Crystal record: Nb3V5Pt (Imm2)

Nb3V5Pt was derived from Nb8Pd (I4/mmm; itself a constructed crystal) by replacing 62.5% of the Nb by V in an ordered pattern, then replacing Pd by Pt.

Method
r2SCAN: meta-GGA DFT (VASP), gave the structure
PBEsol: plane-wave DFT (Quantum ESPRESSO), relaxed for itself
PET-OMat-S: machine-learned potential, relaxed for itself

Computing times, on virtual CPUs of a shared Intel Xeon server
Method | k-points | One run
r2SCAN (VASP) | 11×11×11 | not given
r2SCAN (GPAW) | 11×11×11 | 34 min on 8 CPUs
PBEsol (Quantum ESPRESSO) | 11×11×11 | not given
PET-OMat-S | n/a | under 1 s on 1 CPU
One run is the wall time to compute the 9-atom cell from scratch, at fixed geometry with those k-points, plus any analysis of its bands, orbitals and charges, which differs between methods.

The density of states is a broadened average over interpolated bands, and can be 20% or more from the value at the Fermi level itself.

Structure
The crystal is orthorhombic (Imm2). Its primitive cell in POSCAR format:
Nb3V5Pt
1.0
0 0 -3.1819
4.6537 -4.5882 -1.591
-4.6537 -4.5882 1.591
Nb V Pt
3 5 1
Direct
0.6696 0.9985 0.3378
0.6696 0.6622 0.0015
0.6683 0.3317 0.6683
0.3361 0.9895 0.6618
0.3361 0.3382 0.0105
0.343 0.657 0.343
0.9926 0.6744 0.6597
0.9926 0.3403 0.3256
0.9918 0.0082 0.9918

Properties
Formation energy (eV/atom): r2SCAN gives −0.166, PBEsol gives −0.142, PET-OMat-S gives −0.128
Volume per atom (Å³): r2SCAN gives 15.10, PBEsol gives 14.71, PET-OMat-S gives 15.35
Bulk modulus (GPa): PET-OMat-S gives 185
Density of states at E_F (states/eV per atom): r2SCAN gives 0.95, PBEsol gives 0.97

It has no band gap in r2SCAN, and the states at the Fermi level are mainly V d and Nb d.

Stability
At 0 K, PET-OMat-S finds no imaginary vibration in a supercell of 18 atoms.